Relaxed structures from a DFT study of interstitial Sc in Si (Fd-3m)

They can include metastable forms and reference structures, such as a clean host or a free molecule. Learned potentials proposed many of the starting structures, and made any amorphous part.

A periodic cell (ScSi216, net moment 3 μB), relaxed in HSE06:
217
Lattice="16.3327 0 0 0 0 16.3327 0 -16.3327 0" pbc="T T T"
Si 0.745 -15.653 0.681
Si 6.125 -15.652 0.68
Si 11.504 -15.652 0.68
Sc 14.291 -15.652 0.68
Si 3.411 -12.928 0.676
Si 8.838 -12.928 0.685
Si 14.291 -12.866 0.681
Si 0.683 -10.199 0.676
Si 6.125 -10.205 0.68
Si 11.566 -10.199 0.685
Si 3.406 -7.486 0.68
Si 8.844 -7.486 0.681
Si 14.291 -7.486 0.68
Si 0.683 -4.773 0.685
Si 6.125 -4.767 0.68
Si 11.567 -4.773 0.676
Si 14.292 -2.106 0.68
Si 3.412 -2.044 0.685
Si 8.838 -2.044 0.676
Si 4.765 -14.291 2.042
Si 2.06 -11.551 2.028
Si 7.481 -11.565 2.043
Si 4.768 -8.843 2.04
Si 10.203 -8.842 2.043
Si 15.652 -8.846 2.042
Si 2.046 -6.129 2.043
Si 7.482 -6.129 2.041
Si 12.93 -6.126 2.041
Si 4.768 -3.407 2.043
Si 10.19 -3.421 2.028
Si 7.485 -0.68 2.041
Si 10.195 -14.28 2.053
Si 15.736 -14.207 2.126
Si 12.918 -11.556 2.053
Si 15.664 -3.415 2.053
Si 12.846 -0.765 2.125
Si 2.055 -0.692 2.053
Si 3.412 -15.656 3.405
Si 8.838 -15.648 3.405
Si 6.124 -12.929 3.403
Si 11.566 -12.927 3.406
Si 3.411 -10.2 3.404
Si 8.846 -10.207 3.404
Si 14.287 -10.199 3.405
Si 0.681 -7.487 3.403
Si 6.125 -7.486 3.404
Si 11.568 -7.485 3.403
Si 3.404 -4.765 3.404
Si 8.839 -4.772 3.404
Si 14.295 -4.773 3.405
Si 0.683 -2.045 3.406
Si 6.126 -2.042 3.403
Si 14.291 -15.652 3.467
Si 0.74 -12.871 3.462
Si 11.51 -2.101 3.462
Si 2.06 -14.305 4.782
Si 7.481 -14.289 4.768
Si 12.919 -14.28 4.776
Si 4.765 -11.569 4.764
Si 10.207 -11.568 4.765
Si 15.638 -11.551 4.782
Si 2.042 -8.846 4.764
Si 7.486 -8.847 4.764
Si 12.928 -8.842 4.768
Si 4.764 -6.125 4.764
Si 10.208 -6.126 4.764
Si 15.654 -6.129 4.768
Si 2.043 -3.404 4.765
Si 7.485 -3.403 4.764
Si 12.944 -3.421 4.782
Si 4.768 -0.682 4.768
Si 10.19 -0.666 4.782
Si 15.664 -0.692 4.776
Si 0.683 -15.656 6.134
Si 6.125 -15.652 6.128
Si 11.567 -15.648 6.134
Si 3.411 -12.929 6.133
Si 8.846 -12.929 6.125
Si 14.287 -12.928 6.134
Si 0.682 -10.2 6.133
Si 6.125 -10.207 6.125
Si 11.568 -10.207 6.126
Si 3.403 -7.485 6.125
Si 8.846 -7.486 6.125
Si 14.291 -7.486 6.128
Si 0.681 -4.764 6.125
Si 6.124 -4.764 6.125
Si 11.567 -4.772 6.133
Si 3.403 -2.043 6.126
Si 8.839 -2.043 6.133
Si 14.295 -2.044 6.134
Si 4.768 -14.292 7.49
Si 10.204 -14.29 7.49
Si 15.652 -14.291 7.487
Si 2.042 -11.569 7.487
Si 7.486 -11.569 7.486
Si 12.928 -11.565 7.49
Si 4.764 -8.847 7.486
Si 10.208 -8.847 7.486
Si 15.651 -8.843 7.49
Si 2.042 -6.125 7.486
Si 7.486 -6.125 7.486
Si 12.931 -6.129 7.49
Si 4.764 -3.403 7.486
Si 10.208 -3.403 7.487
Si 15.654 -3.407 7.49
Si 2.046 -0.682 7.49
Si 7.482 -0.68 7.49
Si 12.93 -0.68 7.487
Si 3.406 -15.652 8.847
Si 8.844 -15.652 8.847
Si 14.291 -15.652 8.847
Si 0.681 -12.929 8.846
Si 6.125 -12.928 8.847
Si 11.568 -12.929 8.848
Si 3.403 -10.207 8.847
Si 8.846 -10.207 8.846
Si 14.291 -10.205 8.847
Si 0.682 -7.486 8.847
Si 6.125 -7.486 8.847
Si 11.567 -7.486 8.847
Si 3.403 -4.764 8.846
Si 8.846 -4.764 8.847
Si 14.291 -4.767 8.847
Si 0.681 -2.042 8.848
Si 6.125 -2.043 8.847
Si 11.568 -2.042 8.846
Si 2.046 -14.29 10.204
Si 7.482 -14.292 10.204
Si 12.93 -14.291 10.207
Si 4.764 -11.569 10.208
Si 10.208 -11.569 10.207
Si 15.654 -11.565 10.204
Si 2.042 -8.847 10.208
Si 7.486 -8.847 10.208
Si 12.931 -8.843 10.204
Si 4.764 -6.125 10.208
Si 10.208 -6.125 10.208
Si 15.651 -6.129 10.204
Si 2.042 -3.403 10.207
Si 7.486 -3.403 10.208
Si 12.928 -3.407 10.203
Si 4.768 -0.679 10.204
Si 10.203 -0.682 10.203
Si 15.652 -0.681 10.207
Si 6.125 -15.652 11.566
Si 11.566 -15.656 11.56
Si 0.683 -15.648 11.56
Si 3.403 -12.929 11.568
Si 8.838 -12.929 11.561
Si 14.295 -12.928 11.56
Si 0.681 -10.207 11.568
Si 6.124 -10.207 11.568
Si 11.567 -10.2 11.561
Si 3.403 -7.487 11.568
Si 8.846 -7.485 11.568
Si 14.291 -7.486 11.566
Si 0.682 -4.772 11.561
Si 6.125 -4.764 11.568
Si 11.568 -4.765 11.568
Si 3.411 -2.043 11.561
Si 8.846 -2.043 11.568
Si 14.287 -2.044 11.56
Si 4.768 -14.29 12.926
Si 10.19 -14.305 12.912
Si 15.664 -14.28 12.918
Si 2.043 -11.568 12.929
Si 7.484 -11.569 12.93
Si 12.944 -11.551 12.912
Si 4.764 -8.847 12.93
Si 10.208 -8.846 12.93
Si 15.654 -8.843 12.926
Si 2.042 -6.126 12.93
Si 7.486 -6.125 12.93
Si 12.928 -6.13 12.926
Si 4.765 -3.403 12.93
Si 10.207 -3.404 12.929
Si 15.638 -3.421 12.912
Si 2.06 -0.667 12.912
Si 7.481 -0.682 12.926
Si 12.918 -0.692 12.917
Si 14.291 -15.653 14.226
Si 11.51 -12.871 14.232
Si 0.74 -2.101 14.232
Si 8.838 -15.656 14.289
Si 3.412 -15.648 14.289
Si 0.683 -12.927 14.288
Si 6.126 -12.929 14.29
Si 3.403 -10.207 14.29
Si 8.838 -10.2 14.29
Si 14.295 -10.199 14.289
Si 0.681 -7.485 14.29
Si 6.125 -7.486 14.289
Si 11.568 -7.487 14.29
Si 3.411 -4.772 14.289
Si 8.846 -4.764 14.29
Si 14.287 -4.773 14.289
Si 6.124 -2.042 14.29
Si 11.566 -2.045 14.288
Si 2.054 -14.28 15.641
Si 12.846 -14.207 15.568
Si 15.663 -11.557 15.641
Si 12.919 -3.415 15.641
Si 15.736 -0.765 15.568
Si 10.195 -0.692 15.641
Si 7.484 -14.291 15.652
Si 4.768 -11.565 15.651
Si 10.189 -11.551 15.666
Si 2.046 -8.843 15.651
Si 7.482 -8.843 15.653
Si 12.93 -8.846 15.652
Si 4.768 -6.129 15.653
Si 10.204 -6.129 15.651
Si 15.652 -6.126 15.652
Si 2.06 -3.421 15.666
Si 7.481 -3.407 15.651
Si 4.765 -0.681 15.652

A periodic cell (ScSi216, charge +1, net moment 2 μB), relaxed in HSE06:
217
Lattice="16.3327 0 0 0 0 16.3327 0 -16.3327 0" pbc="T T T"
Si 6.121 -15.651 0.681
Si 0.69 -15.644 0.693
Si 11.472 -15.555 0.735
Si 3.405 -12.927 0.684
Si 8.829 -12.912 0.667
Si 14.31 -12.903 0.7
Si 0.687 -10.201 0.683
Si 6.123 -10.206 0.68
Si 11.568 -10.204 0.681
Si 3.411 -7.494 0.681
Si 8.844 -7.488 0.684
Si 14.292 -7.49 0.682
Si 0.709 -4.793 0.669
Si 6.118 -4.771 0.683
Si 11.56 -4.773 0.693
Si 8.82 -2.061 0.7
Si 3.406 -2.043 0.682
Si 14.404 -2.154 0.793
Si 4.763 -14.29 2.044
Si 15.655 -14.286 2.045
Si 2.043 -11.568 2.043
Si 7.479 -11.562 2.045
Si 12.931 -11.554 2.047
Si 4.767 -8.85 2.045
Si 10.207 -8.846 2.044
Si 15.655 -8.846 2.044
Si 2.058 -6.141 2.048
Si 7.484 -6.126 2.043
Si 12.93 -6.135 2.044
Si 4.763 -3.405 2.044
Si 10.203 -3.406 2.045
Si 2.052 -0.68 2.044
Si 7.471 -0.682 2.047
Si 10.147 -14.23 2.107
Si 15.738 -3.488 2.127
Si 12.949 -0.699 2.083
Si 3.405 -15.65 3.407
Si 8.826 -15.666 3.424
Si 14.303 -15.644 3.412
Si 0.684 -12.927 3.406
Si 6.123 -12.929 3.404
Si 11.583 -12.909 3.424
Si 3.404 -10.209 3.404
Si 8.846 -10.206 3.404
Si 14.294 -10.201 3.41
Si 0.683 -7.49 3.406
Si 6.126 -7.487 3.404
Si 11.567 -7.488 3.407
Si 3.407 -4.767 3.406
Si 8.844 -4.767 3.406
Si 14.28 -4.793 3.432
Si 11.56 -2.054 3.412
Si 0.709 -2.03 3.432
Si 6.118 -2.044 3.41
Si 2.043 -14.289 4.765
Si 7.476 -14.288 4.773
Si 12.932 -14.291 4.773
Si 4.764 -11.568 4.765
Si 10.205 -11.559 4.773
Si 15.654 -11.568 4.765
Si 2.044 -8.849 4.766
Si 7.485 -8.847 4.765
Si 12.93 -8.845 4.767
Si 4.766 -6.127 4.766
Si 10.206 -6.126 4.765
Si 15.658 -6.141 4.78
Si 2.058 -3.409 4.78
Si 7.484 -3.404 4.765
Si 12.93 -3.405 4.774
Si 4.762 -0.681 4.767
Si 10.208 -0.682 4.773
Si 15.654 -0.68 4.774
Si 0.685 -15.65 6.127
Si 6.119 -15.653 6.128
Si 11.569 -15.652 6.128
Si 3.403 -12.929 6.125
Si 8.845 -12.929 6.127
Si 14.294 -12.927 6.127
Si 0.682 -10.209 6.126
Si 6.125 -10.208 6.125
Si 11.57 -10.202 6.128
Si 3.404 -7.487 6.126
Si 8.846 -7.486 6.125
Si 14.291 -7.494 6.133
Si 0.683 -4.767 6.129
Si 6.126 -4.765 6.126
Si 11.567 -4.768 6.127
Si 3.411 -2.042 6.133
Si 8.844 -2.045 6.127
Si 14.292 -2.043 6.129
Si 4.763 -14.289 7.486
Si 10.206 -14.289 7.485
Si 15.654 -14.29 7.485
Si 2.043 -11.568 7.486
Si 7.484 -11.568 7.486
Si 12.93 -11.565 7.483
Si 15.655 -8.85 7.489
Si 4.764 -8.847 7.486
Si 10.206 -8.847 7.486
Si 2.044 -6.127 7.488
Si 7.485 -6.126 7.486
Si 12.93 -6.128 7.484
Si 4.767 -3.406 7.489
Si 10.207 -3.405 7.485
Si 15.655 -3.405 7.485
Si 2.045 -0.681 7.484
Si 7.482 -0.681 7.483
Si 12.93 -0.681 7.485
Si 3.406 -15.653 8.841
Si 14.291 -15.651 8.843
Si 8.839 -15.649 8.839
Si 0.682 -12.929 8.845
Si 6.123 -12.929 8.846
Si 11.566 -12.923 8.839
Si 3.403 -10.208 8.847
Si 8.845 -10.207 8.846
Si 14.29 -10.206 8.845
Si 0.682 -7.487 8.848
Si 6.124 -7.486 8.847
Si 11.57 -7.489 8.841
Si 3.404 -4.765 8.848
Si 8.846 -4.765 8.845
Si 14.294 -4.771 8.84
Si 0.687 -2.044 8.84
Si 6.123 -2.041 8.845
Si 11.568 -2.042 8.843
Si 2.051 -14.288 10.198
Si 7.483 -14.29 10.205
Si 12.927 -14.285 10.194
Si 4.764 -11.568 10.207
Si 10.207 -11.566 10.205
Si 15.656 -11.562 10.201
Si 2.043 -8.847 10.207
Si 7.484 -8.847 10.207
Si 12.93 -8.844 10.204
Si 4.763 -6.126 10.207
Si 10.204 -6.134 10.198
Si 15.654 -6.126 10.207
Si 2.043 -3.404 10.207
Si 7.479 -3.406 10.201
Si 12.931 -3.408 10.193
Si 4.761 -0.681 10.204
Si 10.201 -0.678 10.194
Si 15.658 -0.682 10.193
Si 0.701 -15.667 11.548
Si 11.55 -15.633 11.544
Si 11.583 -4.785 11.548
Si 14.31 -2.061 11.543
Si 6.117 -15.649 11.562
Si 3.404 -12.929 11.568
Si 8.841 -12.924 11.563
Si 14.278 -12.912 11.551
Si 0.682 -10.206 11.568
Si 6.123 -10.207 11.568
Si 11.566 -10.2 11.562
Si 3.403 -7.486 11.569
Si 8.845 -7.488 11.568
Si 14.294 -7.488 11.566
Si 0.684 -4.767 11.566
Si 6.123 -4.765 11.568
Si 3.405 -2.045 11.566
Si 8.829 -2.028 11.551
Si 12.932 -0.683 12.832
Si 4.763 -14.289 12.928
Si 10.2 -14.283 12.922
Si 15.718 -14.23 12.869
Si 2.051 -11.559 12.927
Si 7.483 -11.566 12.929
Si 12.927 -11.555 12.924
Si 4.763 -8.847 12.928
Si 10.206 -8.846 12.928
Si 15.654 -8.846 12.929
Si 2.043 -6.126 12.929
Si 7.476 -6.134 12.927
Si 12.932 -6.134 12.93
Si 10.146 -3.468 12.869
Si 4.763 -3.405 12.929
Si 15.655 -3.406 12.925
Si 2.05 -0.682 12.93
Si 7.472 -0.678 12.924
Si 14.346 -15.555 14.194
Si 11.471 -2.096 14.194
Si 3.406 -15.652 14.291
Si 8.822 -15.633 14.272
Si 0.701 -12.909 14.306
Si 6.117 -12.923 14.288
Si 11.55 -12.905 14.272
Si 3.406 -10.202 14.292
Si 8.839 -10.2 14.288
Si 14.291 -10.204 14.29
Si 0.685 -7.488 14.289
Si 6.119 -7.489 14.292
Si 11.569 -7.489 14.291
Si 3.405 -4.768 14.289
Si 8.826 -4.785 14.306
Si 14.303 -4.773 14.283
Si 0.69 -2.054 14.283
Si 6.12 -2.042 14.29
Si 7.472 -14.285 15.65
Si 10.201 -11.555 15.65
Si 2.05 -14.291 15.654
Si 12.932 -14.193 15.655
Si 4.761 -11.565 15.653
Si 15.658 -11.554 15.654
Si 2.045 -8.845 15.652
Si 7.482 -8.844 15.653
Si 12.93 -8.846 15.653
Si 4.762 -6.128 15.652
Si 10.208 -6.134 15.654
Si 15.654 -6.135 15.652
Si 2.052 -3.405 15.652
Si 7.471 -3.408 15.654
Si 12.949 -3.444 15.671
Si 4.763 -0.681 15.653
Si 10.11 -0.683 15.654
Sc 12.929 -0.679 15.651
Si 15.693 -0.699 15.671

A periodic cell (ScSi216, charge +2, net moment 1 μB), relaxed in HSE06:
217
Lattice="16.3327 0 0 0 0 16.3327 0 -16.3327 0" pbc="T T T"
Si 6.118 -15.65 0.682
Si 0.711 -15.629 0.705
Si 3.41 -12.923 0.685
Si 8.82 -12.903 0.666
Si 14.314 -12.9 0.704
Si 0.688 -10.201 0.685
Si 6.12 -10.201 0.68
Si 11.567 -10.201 0.682
Si 3.409 -7.49 0.68
Si 8.842 -7.489 0.685
Si 14.293 -7.493 0.682
Si 0.707 -4.79 0.666
Si 6.122 -4.768 0.685
Si 11.552 -4.781 0.698
Si 8.829 -2.059 0.698
Si 3.409 -2.043 0.682
Si 11.482 -15.518 0.768
Si 14.425 -2.128 0.767
Si 4.763 -14.288 2.045
Si 15.659 -14.284 2.05
Si 2.044 -11.566 2.043
Si 7.473 -11.556 2.049
Si 12.929 -11.551 2.049
Si 4.763 -8.847 2.046
Si 10.205 -8.846 2.044
Si 15.655 -8.847 2.045
Si 2.054 -6.138 2.049
Si 7.483 -6.127 2.044
Si 12.932 -6.139 2.044
Si 4.765 -3.405 2.044
Si 10.201 -3.41 2.049
Si 2.059 -0.681 2.049
Si 7.472 -0.678 2.044
Si 10.122 -14.21 2.127
Si 15.733 -3.488 2.127
Si 12.922 -0.688 2.089
Si 8.817 -15.667 3.433
Si 3.41 -15.649 3.411
Si 14.303 -15.641 3.415
Si 0.687 -12.923 3.41
Si 6.121 -12.927 3.406
Si 11.583 -12.903 3.429
Si 3.403 -10.207 3.405
Si 8.844 -10.204 3.405
Si 14.295 -10.201 3.411
Si 0.683 -7.49 3.406
Si 6.124 -7.487 3.405
Si 11.565 -7.489 3.407
Si 3.407 -4.766 3.405
Si 8.84 -4.77 3.409
Si 14.276 -4.794 3.433
Si 11.552 -2.059 3.42
Si 0.707 -2.028 3.429
Si 6.122 -2.046 3.407
Si 2.045 -14.289 4.767
Si 7.47 -14.284 4.78
Si 12.928 -14.29 4.776
Si 4.762 -11.567 4.767
Si 10.201 -11.556 4.777
Si 15.654 -11.566 4.766
Si 2.044 -8.848 4.767
Si 7.483 -8.846 4.766
Si 12.93 -8.844 4.767
Si 4.765 -6.127 4.766
Si 10.206 -6.127 4.766
Si 15.659 -6.141 4.78
Si 2.055 -3.41 4.777
Si 7.483 -3.405 4.766
Si 12.932 -3.405 4.778
Si 4.766 -0.681 4.767
Si 10.205 -0.678 4.778
Si 15.654 -0.682 4.776
Si 6.117 -15.653 6.133
Si 11.568 -15.65 6.132
Si 0.685 -15.648 6.127
Si 3.403 -12.928 6.127
Si 8.844 -12.927 6.129
Si 14.295 -12.926 6.127
Si 0.682 -10.207 6.127
Si 6.124 -10.207 6.126
Si 11.569 -10.201 6.129
Si 3.403 -7.487 6.126
Si 8.845 -7.487 6.126
Si 14.291 -7.494 6.133
Si 0.683 -4.767 6.129
Si 6.124 -4.766 6.126
Si 11.565 -4.768 6.128
Si 3.409 -2.041 6.129
Si 8.842 -2.046 6.128
Si 14.293 -2.043 6.132
Si 4.761 -14.288 7.489
Si 10.204 -14.288 7.486
Si 15.655 -14.288 7.485
Si 2.043 -11.567 7.486
Si 7.483 -11.567 7.488
Si 12.93 -11.565 7.484
Si 4.763 -8.847 7.486
Si 10.204 -8.847 7.486
Si 15.655 -8.849 7.489
Si 2.044 -6.128 7.488
Si 7.483 -6.127 7.485
Si 12.93 -6.128 7.483
Si 4.763 -3.407 7.486
Si 10.205 -3.405 7.485
Si 15.655 -3.406 7.486
Si 2.045 -0.68 7.484
Si 7.482 -0.681 7.483
Si 12.93 -0.681 7.485
Si 3.405 -15.653 8.844
Si 14.292 -15.651 8.84
Si 8.838 -15.649 8.84
Si 0.682 -12.928 8.844
Si 6.123 -12.928 8.846
Si 11.565 -12.922 8.84
Si 3.403 -10.207 8.846
Si 8.844 -10.207 8.846
Si 14.29 -10.205 8.844
Si 0.682 -7.488 8.846
Si 6.124 -7.487 8.846
Si 11.569 -7.49 8.84
Si 3.403 -4.766 8.846
Si 8.844 -4.766 8.843
Si 14.295 -4.772 8.84
Si 0.688 -2.046 8.84
Si 6.12 -2.041 8.84
Si 11.567 -2.043 8.84
Si 2.051 -14.286 10.199
Si 7.483 -14.289 10.205
Si 12.931 -14.284 10.191
Si 4.764 -11.567 10.206
Si 10.207 -11.566 10.205
Si 15.658 -11.56 10.199
Si 2.043 -8.847 10.206
Si 7.483 -8.848 10.206
Si 12.93 -8.845 10.204
Si 4.762 -6.128 10.206
Si 10.201 -6.138 10.195
Si 15.654 -6.127 10.205
Si 2.044 -3.404 10.205
Si 7.473 -3.41 10.195
Si 12.929 -3.41 10.19
Si 4.766 -0.68 10.204
Si 10.201 -0.681 10.19
Si 15.659 -0.679 10.191
Si 0.701 -15.666 11.548
Si 11.545 -15.629 11.538
Si 14.277 -12.909 11.548
Si 11.583 -4.79 11.543
Si 14.315 -2.065 11.538
Si 8.821 -2.028 11.542
Si 6.122 -15.648 11.565
Si 3.406 -12.928 11.567
Si 8.84 -12.923 11.562
Si 0.682 -10.205 11.567
Si 6.123 -10.207 11.567
Si 11.565 -10.201 11.562
Si 3.403 -7.488 11.567
Si 8.844 -7.49 11.566
Si 14.295 -7.488 11.565
Si 0.687 -4.771 11.562
Si 6.121 -4.767 11.566
Si 3.41 -2.046 11.562
Si 10.122 -3.488 12.85
Si 12.916 -0.695 12.825
Si 4.765 -14.288 12.927
Si 10.2 -14.284 12.923
Si 15.716 -14.227 12.866
Si 2.051 -11.56 12.925
Si 7.483 -11.566 12.928
Si 12.931 -11.552 12.923
Si 4.761 -8.849 12.927
Si 10.204 -8.847 12.927
Si 15.655 -8.846 12.927
Si 2.045 -6.127 12.928
Si 7.47 -6.141 12.923
Si 12.928 -6.137 12.929
Si 4.763 -3.406 12.927
Si 15.659 -3.411 12.923
Si 2.059 -0.679 12.923
Si 7.474 -0.682 12.928
Si 14.37 -15.573 14.212
Si 11.482 -2.128 14.157
Si 3.41 -15.651 14.29
Si 8.834 -15.641 14.28
Si 0.701 -12.909 14.305
Si 6.122 -12.926 14.287
Si 11.545 -12.9 14.268
Si 3.405 -10.205 14.292
Si 8.838 -10.201 14.288
Si 14.292 -10.201 14.29
Si 0.685 -7.488 14.287
Si 6.117 -7.494 14.292
Si 11.568 -7.493 14.289
Si 3.41 -4.772 14.288
Si 8.817 -4.794 14.306
Si 14.302 -4.776 14.28
Si 0.711 -2.065 14.268
Si 6.118 -2.043 14.289
Si 10.205 -6.139 15.65
Si 7.472 -3.405 15.65
Sc 12.934 -0.677 15.648
Si 2.059 -14.284 15.651
Si 7.474 -14.29 15.654
Si 12.916 -14.187 15.667
Si 4.766 -11.565 15.652
Si 10.201 -11.551 15.653
Si 15.659 -11.552 15.651
Si 2.045 -8.845 15.652
Si 7.482 -8.844 15.653
Si 12.93 -8.847 15.652
Si 4.766 -6.128 15.653
Si 15.654 -6.137 15.654
Si 2.059 -3.41 15.653
Si 12.922 -3.45 15.66
Si 4.764 -0.681 15.652
Si 10.161 -0.688 15.66
Si 15.757 -0.695 15.667

A periodic cell (ScSi216, charge +3), relaxed in HSE06:
217
Lattice="16.3327 0 0 0 0 16.3327 0 -16.3327 0" pbc="T T T"
Si 6.115 -15.65 0.683
Si 0.708 -15.629 0.704
Si 3.408 -12.923 0.686
Si 8.818 -12.901 0.664
Si 14.314 -12.903 0.704
Si 0.687 -10.203 0.686
Si 6.119 -10.202 0.68
Si 11.567 -10.198 0.683
Si 3.408 -7.492 0.68
Si 8.84 -7.491 0.686
Si 14.293 -7.496 0.683
Si 0.709 -4.793 0.664
Si 6.119 -4.771 0.686
Si 11.545 -4.791 0.704
Si 8.819 -2.065 0.704
Si 3.412 -2.044 0.683
Si 11.468 -15.551 0.782
Si 14.392 -2.143 0.782
Si 4.762 -14.287 2.046
Si 2.045 -11.566 2.044
Si 12.926 -11.551 2.047
Si 4.763 -8.847 2.046
Si 10.204 -8.846 2.046
Si 15.656 -8.849 2.046
Si 7.482 -6.129 2.044
Si 12.934 -6.144 2.047
Si 4.765 -3.407 2.046
Si 2.06 -0.685 2.047
Si 7.467 -0.677 2.047
Si 15.662 -14.281 2.052
Si 10.118 -14.202 2.131
Si 7.471 -11.555 2.051
Si 2.056 -6.139 2.051
Si 15.741 -3.492 2.131
Si 10.197 -3.413 2.052
Si 12.93 -0.681 2.125
Si 8.817 -15.669 3.432
Si 3.408 -15.647 3.41
Si 14.314 -15.629 3.43
Si 0.69 -12.921 3.413
Si 6.12 -12.927 3.406
Si 11.585 -12.901 3.432
Si 3.404 -10.207 3.406
Si 8.843 -10.203 3.406
Si 14.296 -10.203 3.41
Si 0.684 -7.491 3.406
Si 6.123 -7.488 3.406
Si 11.563 -7.491 3.41
Si 3.407 -4.767 3.406
Si 8.837 -4.774 3.413
Si 14.274 -4.793 3.432
Si 11.545 -2.065 3.43
Si 0.709 -2.025 3.432
Si 6.119 -2.047 3.41
Si 2.045 -14.289 4.768
Si 7.471 -14.282 4.778
Si 12.925 -14.286 4.782
Si 4.762 -11.566 4.767
Si 10.199 -11.555 4.778
Si 15.654 -11.566 4.768
Si 2.045 -8.849 4.767
Si 7.482 -8.846 4.767
Si 12.93 -8.847 4.767
Si 4.765 -6.128 4.767
Si 10.205 -6.129 4.768
Si 15.661 -6.139 4.778
Si 2.056 -3.412 4.778
Si 7.482 -3.405 4.768
Si 12.934 -3.408 4.782
Si 4.763 -0.681 4.767
Si 10.202 -0.677 4.782
Si 15.657 -0.685 4.782
Si 6.119 -15.653 6.131
Si 11.567 -15.65 6.135
Si 0.687 -15.647 6.13
Si 3.404 -12.927 6.127
Si 8.843 -12.927 6.13
Si 14.296 -12.923 6.13
Si 0.683 -10.207 6.127
Si 6.123 -10.207 6.126
Si 11.569 -10.202 6.131
Si 3.404 -7.487 6.126
Si 8.844 -7.488 6.127
Si 14.29 -7.492 6.131
Si 0.684 -4.767 6.13
Si 6.123 -4.767 6.127
Si 11.563 -4.771 6.13
Si 3.408 -2.041 6.131
Si 8.84 -2.047 6.13
Si 14.293 -2.044 6.135
Si 4.763 -14.287 7.486
Si 10.204 -14.287 7.487
Si 15.656 -14.287 7.485
Si 2.045 -11.566 7.485
Si 7.482 -11.566 7.487
Si 12.93 -11.566 7.486
Si 4.763 -8.847 7.486
Si 10.204 -8.847 7.486
Si 15.656 -8.847 7.486
Si 2.045 -6.128 7.487
Si 7.482 -6.128 7.485
Si 12.93 -6.129 7.486
Si 4.763 -3.407 7.486
Si 10.204 -3.407 7.485
Si 15.656 -3.407 7.487
Si 2.045 -0.681 7.486
Si 7.482 -0.681 7.486
Si 12.93 -0.681 7.486
Si 3.408 -15.653 8.841
Si 14.293 -15.651 8.837
Si 8.839 -15.647 8.842
Si 0.684 -12.927 8.842
Si 6.123 -12.927 8.845
Si 11.563 -12.923 8.842
Si 3.404 -10.207 8.846
Si 8.844 -10.207 8.845
Si 14.29 -10.203 8.841
Si 0.683 -7.488 8.845
Si 6.123 -7.487 8.846
Si 11.569 -7.492 8.841
Si 3.404 -4.767 8.845
Si 8.843 -4.767 8.842
Si 14.296 -4.771 8.842
Si 0.687 -2.047 8.842
Si 6.119 -2.041 8.841
Si 11.567 -2.044 8.837
Si 2.056 -14.282 10.194
Si 7.482 -14.289 10.205
Si 12.934 -14.286 10.19
Si 4.765 -11.566 10.205
Si 10.205 -11.566 10.205
Si 15.661 -11.555 10.194
Si 2.045 -8.846 10.205
Si 7.482 -8.849 10.205
Si 12.93 -8.847 10.205
Si 4.762 -6.128 10.205
Si 10.199 -6.14 10.194
Si 15.654 -6.129 10.205
Si 2.045 -3.405 10.205
Si 7.471 -3.412 10.194
Si 12.926 -3.408 10.19
Si 4.763 -0.681 10.205
Si 10.202 -0.685 10.19
Si 15.657 -0.677 10.19
Si 0.709 -15.669 11.54
Si 11.545 -15.629 11.542
Si 14.274 -12.901 11.54
Si 11.585 -4.793 11.54
Si 14.314 -2.065 11.542
Si 8.818 -2.026 11.54
Si 6.119 -15.647 11.562
Si 3.407 -12.927 11.566
Si 8.837 -12.921 11.56
Si 0.684 -10.203 11.566
Si 6.123 -10.207 11.566
Si 11.563 -10.203 11.562
Si 3.404 -7.488 11.566
Si 8.843 -7.491 11.566
Si 14.296 -7.491 11.562
Si 0.69 -4.774 11.56
Si 6.12 -4.767 11.566
Si 3.408 -2.047 11.562
Si 15.741 -14.202 12.841
Si 10.118 -3.492 12.841
Si 12.93 -0.681 12.847
Si 4.765 -14.287 12.926
Si 10.197 -14.281 12.92
Si 2.056 -11.555 12.921
Si 7.482 -11.566 12.928
Si 12.934 -11.551 12.925
Si 4.763 -8.847 12.926
Si 10.204 -8.849 12.926
Si 15.656 -8.846 12.926
Si 2.045 -6.129 12.928
Si 7.471 -6.14 12.921
Si 12.925 -6.144 12.925
Si 4.762 -3.407 12.926
Si 15.662 -3.413 12.92
Si 2.06 -0.677 12.925
Si 7.467 -0.685 12.925
Si 14.392 -15.551 14.19
Si 11.468 -2.143 14.19
Si 3.412 -15.65 14.289
Si 8.819 -15.629 14.268
Si 0.709 -12.901 14.308
Si 6.119 -12.923 14.286
Si 11.545 -12.903 14.268
Si 3.408 -10.203 14.292
Si 8.839 -10.203 14.286
Si 14.293 -10.199 14.289
Si 0.687 -7.491 14.286
Si 6.119 -7.492 14.292
Si 11.567 -7.496 14.289
Si 3.408 -4.771 14.286
Si 8.817 -4.793 14.308
Si 14.314 -4.792 14.268
Si 0.708 -2.065 14.268
Si 6.115 -2.044 14.289
Si 2.06 -14.286 15.648
Si 15.657 -11.551 15.648
Si 10.202 -6.144 15.648
Si 7.467 -3.408 15.648
Si 7.467 -14.286 15.657
Si 12.93 -14.208 15.652
Si 4.763 -11.566 15.652
Si 10.202 -11.551 15.657
Si 2.045 -8.847 15.652
Si 7.482 -8.847 15.652
Si 12.93 -8.847 15.652
Si 4.763 -6.129 15.652
Si 15.657 -6.144 15.657
Si 12.93 -3.486 15.652
Si 2.06 -3.408 15.657
Si 4.763 -0.681 15.652
Si 10.124 -0.681 15.652
Sc 12.93 -0.681 15.652
Si 15.736 -0.681 15.652
